Relaxed structures from a DFT study of an ordered monolayer of the thiol C6H6S (R-SH → RS* + ½ H2, R = phenyl) on bare Cu(111)

They can include metastable forms, forms that only their symmetry keeps from distorting, and reference structures, such as a clean host or a free molecule. Many lattices were held, and may come from another functional. Learned potentials proposed many of the starting structures, and made any amorphous part.

A slab (12 C, 28 Cu, 10 H and 2 S atoms), relaxed in rev-vdW-DF2 with the first 14 atoms held:
52
Lattice="5.035 4.3604 0 -6.2938 2.1802 0 0 0 30" pbc="T T F"
Cu -2.518 1.453 1
Cu 0 1.453 1
Cu -3.776 3.634 1
Cu -1.259 3.634 1
Cu 1.259 3.634 1
Cu 3.776 3.634 1
Cu 0 5.814 1
Cu -1.259 0.727 3.055
Cu -5.035 2.907 3.055
Cu -2.518 2.907 3.055
Cu 0 2.907 3.055
Cu 2.517 2.907 3.055
Cu -1.259 5.087 3.055
Cu 1.259 5.087 3.055
Cu -1.258 2.148 5.147
Cu -3.764 2.171 5.141
Cu -0.007 4.319 5.146
Cu 5.024 4.354 5.146
Cu 1.268 2.16 5.16
Cu -2.513 4.336 5.168
Cu 2.51 4.335 5.155
Cu -2.564 1.422 7.229
Cu 3.842 3.634 7.224
Cu 1.2 3.667 7.248
Cu -0.011 5.784 7.165
Cu 0.047 1.418 7.258
Cu -3.787 3.541 7.268
Cu -1.27 3.587 7.265
S 2.506 2.896 8.936
S -1.146 2.132 9.102
H -0.8 5.072 9.476
C -0.767 4.567 10.448
C -0.826 3.174 10.519
H -3.805 2.847 10.747
C 2.406 2.823 10.71
H 2.32 4.966 10.931
C -3.858 3.759 11.348
C 2.356 4.008 11.452
H -5.764 2.045 11.552
C -0.729 5.317 11.622
H -0.785 1.45 11.825
C -0.762 2.539 11.77
C -3.874 3.707 12.741
C 2.363 3.939 12.844
C -0.704 3.297 12.934
C -0.712 4.692 12.866
H -3.848 2.735 13.241
H 2.335 4.865 13.427
C 2.394 2.703 13.493
H -0.707 5.289 13.782
H -0.664 2.791 13.903
H 2.398 2.656 14.584

A slab (12 C, 28 Cu, 10 H and 2 S atoms), relaxed in rev-vdW-DF2 with the first 14 atoms held:
52
Lattice="-6.2938 6.5407 0 -3.7763 -2.1802 0 0 0 30" pbc="T T F"
Cu -3.776 -0.727 1
Cu -1.259 -0.727 1
Cu -5.035 1.453 1
Cu -2.518 1.453 1
Cu -8.811 3.634 1
Cu -6.294 3.634 1
Cu -3.776 3.634 1
Cu -2.518 -1.453 3.055
Cu -6.294 0.727 3.055
Cu -3.776 0.727 3.055
Cu -1.259 0.727 3.055
Cu -7.553 2.907 3.055
Cu -5.035 2.907 3.055
Cu -6.294 5.087 3.055
Cu -5.033 -0.002 5.13
Cu -5.032 4.362 5.143
Cu -6.283 6.526 5.135
Cu -2.5 0.011 5.166
Cu -6.28 2.177 5.163
Cu -3.776 2.165 5.172
Cu -7.543 4.348 5.173
Cu -3.752 -0.738 7.169
Cu -1.273 -0.696 7.237
Cu -3.81 3.637 7.185
Cu -8.768 3.659 7.247
Cu -4.988 1.422 7.272
Cu -2.485 1.414 7.285
Cu -6.27 3.559 7.257
S -6.163 5 9.005
S -6.211 0.7 9.065
H -3.366 0.103 9.717
C -3.954 0.159 10.641
C -5.326 0.409 10.588
H -8.561 4.675 10.691
C -5.534 4.848 10.669
H -6.153 2.799 10.893
C -8.767 3.792 11.292
C -5.729 3.668 11.391
H -3.361 2.883 11.718
C -6.068 0.499 11.771
H -2.252 -0.106 11.923
C -3.335 0.026 11.882
C -8.491 3.761 12.658
C -5.421 3.64 12.751
C -5.445 0.321 13.004
C -4.072 0.086 13.066
H -8.072 4.643 13.145
H -5.586 2.722 13.313
C -4.938 4.779 13.395
H -6.045 0.366 13.917
H -3.572 -0.033 14.031
H -4.719 4.756 14.466

A slab (12 C, 28 Cu, 10 H and 2 S atoms), relaxed in rev-vdW-DF2 with the first 14 atoms held:
52
Lattice="-6.2938 6.5407 0 -3.7763 -2.1802 0 0 0 30" pbc="T T F"
Cu -3.776 -0.727 1
Cu -1.259 -0.727 1
Cu -5.035 1.453 1
Cu -2.518 1.453 1
Cu -8.811 3.634 1
Cu -6.294 3.634 1
Cu -3.776 3.634 1
Cu -2.518 -1.453 3.055
Cu -6.294 0.727 3.055
Cu -3.776 0.727 3.055
Cu -1.259 0.727 3.055
Cu -7.553 2.907 3.055
Cu -5.035 2.907 3.055
Cu -6.294 5.087 3.055
Cu -2.508 -0.011 5.137
Cu -6.295 2.177 5.141
Cu -3.782 2.186 5.146
Cu -3.775 -2.178 5.17
Cu -5.016 -0.012 5.153
Cu -7.55 4.367 5.161
Cu -5.037 4.354 5.168
Cu -4.985 1.4 7.204
Cu -2.504 1.452 7.181
Cu -8.81 3.602 7.22
Cu -3.812 3.59 7.244
Cu -6.317 3.667 7.243
Cu -3.775 -0.707 7.278
Cu -1.225 -0.68 7.265
S -6.326 2.164 8.964
S -2.512 -1.242 9.09
H -4.963 -0.106 10.268
C -6.88 2.267 10.649
C -2.867 -0.473 10.667
H -3.818 2.406 10.756
H -6.19 4.29 10.814
C -4.168 -0.093 11.019
C -3.643 3.335 11.302
C -6.654 3.456 11.343
H -7.115 5.938 11.325
C -1.849 -0.414 11.624
C -4.445 0.241 12.343
H -5.462 0.509 12.619
C -3.941 3.43 12.66
C -6.954 3.532 12.701
C -2.145 -0.103 12.95
H -4.369 2.572 13.171
H -6.732 4.446 13.249
C -3.45 0.2 13.32
C -7.484 2.43 13.366
H -1.339 -0.072 13.687
H -3.692 0.435 14.36
H -7.713 2.487 14.434

A slab (12 C, 32 Cu, 10 H and 2 S atoms), relaxed in rev-vdW-DF2 with the first 16 atoms held:
56
Lattice="0 8.7209 0 -5.035 0 0 0 0 30" pbc="T T F"
Cu -2.518 1.453 1
Cu 0 1.453 1
Cu -3.776 3.634 1
Cu -1.259 3.634 1
Cu -2.518 5.814 1
Cu 0 5.814 1
Cu -3.776 7.994 1
Cu -1.259 7.994 1
Cu -3.776 0.727 3.055
Cu -1.259 0.727 3.055
Cu -2.518 2.907 3.055
Cu 0 2.907 3.055
Cu -3.776 5.087 3.055
Cu -1.259 5.087 3.055
Cu -2.518 7.267 3.055
Cu 0 7.267 3.055
Cu -3.781 2.163 5.129
Cu -1.245 2.161 5.149
Cu -5.029 4.336 5.135
Cu -3.766 6.521 5.145
Cu -1.264 6.526 5.132
Cu -2.511 8.695 5.132
Cu -2.52 4.342 5.181
Cu -0.003 8.708 5.193
Cu -2.498 1.421 7.151
Cu -1.272 3.615 7.212
Cu -5.022 5.783 7.16
Cu -3.781 7.976 7.21
Cu -5.006 1.384 7.291
Cu -3.745 3.605 7.267
Cu -2.5 5.734 7.26
Cu -1.222 7.972 7.274
S -2.377 7.137 9.046
S -4.941 2.837 9.057
H -2.575 1.255 9.924
H -5.025 8.404 10.166
C -4.088 2.649 10.616
C -1.533 6.95 10.609
C -2.979 1.808 10.778
C -0.413 7.732 10.919
H -2.954 5.472 11.309
H -0.437 4.008 11.568
C -2.086 6.086 11.564
C -4.609 3.354 11.71
C -2.403 1.676 12.042
H -1.539 1.02 12.171
C -4.895 7.659 12.199
H -4.025 8.275 12.44
C -1.529 6.031 12.843
C -4.026 3.21 12.968
C -2.923 2.369 13.139
C -0.42 6.817 13.165
H -1.967 5.358 13.585
H -4.44 3.762 13.816
H -2.464 2.253 14.124
H -5.019 6.771 14.166

A slab (12 C, 32 Cu, 10 H and 2 S atoms), relaxed in rev-vdW-DF2 with the first 16 atoms held:
56
Lattice="-5.035 4.3604 0 -5.035 -4.3604 0 0 0 30" pbc="T T F"
Cu -5.035 -2.907 1
Cu -8.811 -0.727 1
Cu -6.294 -0.727 1
Cu -3.776 -0.727 1
Cu -1.259 -0.727 1
Cu -7.552 1.453 1
Cu -5.035 1.453 1
Cu -2.518 1.453 1
Cu -7.553 -1.454 3.055
Cu -5.035 -1.454 3.055
Cu -2.518 -1.454 3.055
Cu -8.811 0.727 3.055
Cu -6.294 0.727 3.055
Cu -3.776 0.727 3.055
Cu -1.259 0.727 3.055
Cu -5.035 2.907 3.055
Cu -7.548 -0.015 5.13
Cu -5.051 -0.021 5.129
Cu -2.517 -0.018 5.132
Cu -3.772 2.147 5.141
Cu -5.058 4.337 5.127
Cu -6.312 -2.191 5.167
Cu -3.765 -2.218 5.155
Cu -6.312 2.174 5.18
Cu -8.845 -0.767 7.142
Cu -5.023 -2.947 7.18
Cu -3.807 -0.78 7.159
Cu -5.033 1.431 7.183
Cu -6.316 -0.806 7.266
Cu -1.291 -0.778 7.308
Cu -7.589 1.397 7.323
Cu -2.588 1.416 7.27
S -6.408 0.503 9.128
S -1.578 0.603 9.138
H -3.546 -1.64 9.432
H -3.971 3.391 9.374
C -3.372 -1.164 10.406
C -8.597 -0.76 10.371
C -7.364 -0.118 10.509
C -2.527 -0.054 10.507
H -4.596 -2.587 11.45
H -5.264 2.745 11.368
C -3.965 -1.7 11.547
C -4.292 3.229 11.498
C -6.84 0.111 11.791
C -2.313 0.542 11.759
H -1.683 1.431 11.836
H -5.867 0.594 11.9
C -3.726 -1.129 12.799
C -8.822 -0.879 12.777
C -7.57 -0.273 12.917
C -2.911 0.001 12.898
H -4.181 -1.564 13.693
H -4.364 3.192 13.659
H -7.158 -0.083 13.911
H -2.734 0.472 13.868

A slab (12 C, 32 Cu, 10 H and 2 S atoms), relaxed in rev-vdW-DF2 with the first 16 atoms held:
56
Lattice="-5.035 8.7209 0 -3.7763 -2.1802 0 0 0 30" pbc="T T F"
Cu -3.776 -0.727 1
Cu -1.259 -0.727 1
Cu -5.035 1.453 1
Cu -2.518 1.453 1
Cu -6.294 3.634 1
Cu -3.776 3.634 1
Cu -7.552 5.814 1
Cu -5.035 5.814 1
Cu -2.518 -1.454 3.055
Cu -3.776 0.727 3.055
Cu -1.259 0.727 3.055
Cu -5.035 2.907 3.055
Cu -2.517 2.907 3.055
Cu -6.294 5.087 3.055
Cu -3.776 5.087 3.055
Cu -5.035 7.267 3.055
Cu -1.266 2.19 5.13
Cu -5.042 8.705 5.15
Cu -2.504 -0.021 5.153
Cu -3.795 2.177 5.151
Cu -5.031 4.348 5.163
Cu -7.542 4.365 5.16
Cu -2.538 4.357 5.153
Cu -6.319 6.539 5.176
Cu -3.788 -0.683 7.171
Cu -5.046 1.438 7.246
Cu -2.519 1.442 7.171
Cu -5.022 5.807 7.178
Cu -1.28 -0.737 7.299
Cu -3.787 3.592 7.267
Cu -6.274 3.673 7.259
Cu -7.544 5.798 7.304
S -6.229 2.179 9.095
S -5.059 8.562 9.121
H -3.463 1.117 9.449
H -5.586 5.63 9.449
C -3.951 1.197 10.428
C -5.423 6.095 10.43
C -5.268 1.659 10.519
C -5.154 7.463 10.53
H -2.223 0.492 11.495
H -5.734 4.252 11.49
C -3.255 0.84 11.581
C -5.51 5.316 11.582
C -5.889 1.753 11.774
H -3.148 4.275 11.844
C -4.966 8.047 11.793
H -3.481 -1.788 11.867
C -3.866 0.94 12.834
C -5.326 5.894 12.842
C -5.184 1.396 12.925
C -5.054 7.26 12.942
H -3.311 0.665 13.735
H -5.401 5.275 13.74
H -5.678 1.468 13.897
H -4.897 7.724 13.92

A slab (6 C, 20 Cu, 5 H and 1 S atoms), relaxed in rev-vdW-DF2 with the first 10 atoms held:
32
Lattice="-5.035 4.3604 0 -3.7763 -2.1802 0 0 0 30" pbc="T T F"
Cu -3.776 -0.727 1
Cu -1.259 -0.727 1
Cu -7.552 1.453 1
Cu -5.035 1.453 1
Cu -2.518 1.453 1
Cu -2.518 -1.453 3.055
Cu -6.294 0.727 3.055
Cu -3.776 0.727 3.055
Cu -1.259 0.727 3.055
Cu -5.035 2.907 3.055
Cu -5.044 0.003 5.133
Cu -2.515 -0.024 5.118
Cu -6.305 2.153 5.156
Cu -3.798 2.167 5.179
Cu -5.026 4.326 5.162
Cu -3.788 -0.739 7.17
Cu -1.263 -0.727 7.221
Cu -2.509 1.403 7.174
Cu -7.569 1.449 7.301
Cu -5.016 1.442 7.307
S -6.335 1.458 9.22
H -3.471 -0.932 9.351
C -2.673 -0.616 10.037
C -6.556 2.957 10.173
H -3.773 1.094 10.689
C -2.866 0.507 10.839
C -5.63 3.283 11.178
H -4.731 2.68 11.31
C -1.937 0.838 11.824
C -0.809 0.03 11.999
H -2.088 1.721 12.451
H -3.845 -1.902 12.765

A slab (6 C, 20 Cu, 5 H and 1 S atoms), relaxed in rev-vdW-DF2 with the first 10 atoms held:
32
Lattice="-5.035 4.3604 0 -3.7763 -2.1802 0 0 0 30" pbc="T T F"
Cu -3.776 -0.727 1
Cu -1.259 -0.727 1
Cu -7.552 1.453 1
Cu -5.035 1.453 1
Cu -2.518 1.453 1
Cu -2.518 -1.453 3.055
Cu -6.294 0.727 3.055
Cu -3.776 0.727 3.055
Cu -1.259 0.727 3.055
Cu -5.035 2.907 3.055
Cu -2.51 0.007 5.149
Cu -6.276 2.153 5.132
Cu -5.017 4.34 5.116
Cu -5.037 -0.015 5.153
Cu -3.78 2.142 5.187
Cu -3.728 -0.771 7.168
Cu -7.554 1.449 7.205
Cu -6.269 3.617 7.178
Cu -2.505 1.406 7.305
Cu -5.039 1.469 7.315
S -5.354 0.199 9.173
H -6.952 2.679 9.586
C -6.633 0.669 10.331
C -7.254 1.923 10.321
H -3.698 -1.165 11.231
H -2.707 0.936 11.326
C -3.2 1.912 11.318
C -8.235 2.223 11.27
C -4.808 3.468 12.245
C -4.17 2.224 12.271
H -4.445 1.482 13.025
H -5.583 3.701 12.979

A slab (6 C, 20 Cu, 5 H and 1 S atoms), relaxed in rev-vdW-DF2 with the first 10 atoms held:
32
Lattice="-5.035 4.3604 0 -3.7763 -2.1802 0 0 0 30" pbc="T T F"
Cu -3.776 -0.727 1
Cu -1.259 -0.727 1
Cu -7.552 1.453 1
Cu -5.035 1.453 1
Cu -2.518 1.453 1
Cu -2.518 -1.453 3.055
Cu -6.294 0.727 3.055
Cu -3.776 0.727 3.055
Cu -1.259 0.727 3.055
Cu -5.035 2.907 3.055
Cu -6.28 2.151 5.132
Cu -5.023 4.337 5.116
Cu -5.042 -0.018 5.153
Cu -2.516 0.004 5.15
Cu -3.783 2.14 5.187
Cu -3.732 -0.775 7.172
Cu -7.558 1.447 7.203
Cu -6.274 3.614 7.179
Cu -2.508 1.406 7.305
Cu -5.043 1.468 7.317
S -5.323 0.18 9.17
H -6.957 2.632 9.585
C -6.602 0.632 10.338
C -7.241 1.877 10.327
H -3.696 -1.229 11.243
H -2.644 0.902 11.334
C -3.147 1.873 11.33
C -8.219 2.166 11.282
C -4.113 2.176 12.29
C -4.769 3.41 12.266
H -4.369 1.433 13.05
H -5.54 3.635 13.006
